Relaxed structures from a DFT study of rutile TiO2; (001) film strained 25% of the way to the lattice of WO2

They can include metastable forms, forms that only their symmetry keeps from distorting, and reference structures, such as a clean host or a free molecule. Many lattices were held, and may come from another functional. Learned potentials proposed many of the starting structures, and made any amorphous part.

A crystal, started in the rutile structure (TiO2), relaxed in PBEsol while clamped as a (001) film:
{"group": "I-4", "cell": {"a": 6.601, "c": 11.661}, "sites": [["O", "8g", 0.0555, 0.2502, 0.563], ["O", "8g", 0.0556, 0.2501, 0.0624], ["O", "8g", 0.0558, 0.25, 0.3122], ["O", "8g", 0.056, 0.2499, 0.8125], ["Ti", "8g", 0.2327, 0.7549, 0.8127], ["Ti", "8g", 0.2348, 0.2592, 0.4377]]}

A crystal, started in the rutile structure (TiO2), relaxed in r2SCAN+rVV10 while clamped as a (001) film:
{"group": "I-4", "cell": {"a": 6.59, "c": 11.7}, "sites": [["O", "8g", 0.0552, 0.2503, 0.5627], ["O", "8g", 0.0554, 0.25, 0.0625], ["O", "8g", 0.0554, 0.2499, 0.3123], ["O", "8g", 0.0557, 0.2499, 0.8124], ["Ti", "8g", 0.2357, 0.7544, 0.8126], ["Ti", "8g", 0.2373, 0.2571, 0.4376]]}

A crystal, started in the rutile structure (TiO2), relaxed in LDA while clamped as a (001) film:
{"group": "I-4", "cell": {"a": 6.546, "c": 11.561}, "sites": [["O", "8g", 0.0545, 0.25, 0.3123], ["O", "8g", 0.0546, 0.2499, 0.5629], ["O", "8g", 0.055, 0.2502, 0.0622], ["O", "8g", 0.0553, 0.2499, 0.8126], ["Ti", "8g", 0.2408, 0.7526, 0.8126], ["Ti", "8g", 0.2415, 0.255, 0.4375]]}
